Relaxed structures from a DFT study of gaseous ZnEt(NCO); name: ethyl(isocyanato)zinc

They can include metastable forms and fragments. An ion may have rearranged or come apart. Learned potentials proposed many of the starting structures.

The neutral form of ZnEt(NCO) (3 C, 5 H, 1 N, 1 O and 1 Zn atoms, singlet), relaxed in ωB97X-D3(BJ):
11
pbc="F F F"
Zn -0.205 0.857 -0.208
C 0.52 -1.821 0.715
C 0.374 -0.363 1.174
H -0.425 -2.227 0.343
H 0.848 -2.465 1.537
H 1.254 -1.922 -0.089
H 1.326 0.004 1.571
H -0.34 -0.299 2.001
O -1.484 3.493 -3.184
C -1.119 2.749 -2.351
N -0.749 1.994 -1.507

The cation of ZnEt(NCO) (3 C, 5 H, 1 N, 1 O and 1 Zn atoms, charge +1, doublet), relaxed in ωB97X-D3(BJ):
11
pbc="F F F"
Zn -0.182 0.692 -0.428
C 0.412 -1.649 0.819
C 0.054 -0.338 1.409
H -0.388 -2.126 0.246
H 0.569 -2.314 1.699
H 1.364 -1.664 0.281
H 0.839 0.275 1.857
H -0.947 -0.196 1.823
O -0.803 3.464 -3.098
C -0.58 2.469 -2.555
N -0.339 1.387 -2.053

The anion of ZnEt(NCO) (3 C, 5 H, 1 N, 1 O and 1 Zn atoms, charge -1, doublet), relaxed in ωB97X-D3(BJ):
11
pbc="F F F"
Zn 1.545 -0.179 0.648
C -0.859 1.054 -0.629
C 0.62 1.343 -0.345
H -1.419 0.904 0.3
H -1.365 1.858 -1.188
H -0.977 0.13 -1.205
H 0.726 2.268 0.236
H 1.162 1.514 -1.285
O -0.109 -4.083 1.451
C 0.196 -2.96 1.158
N 0.479 -1.849 0.859
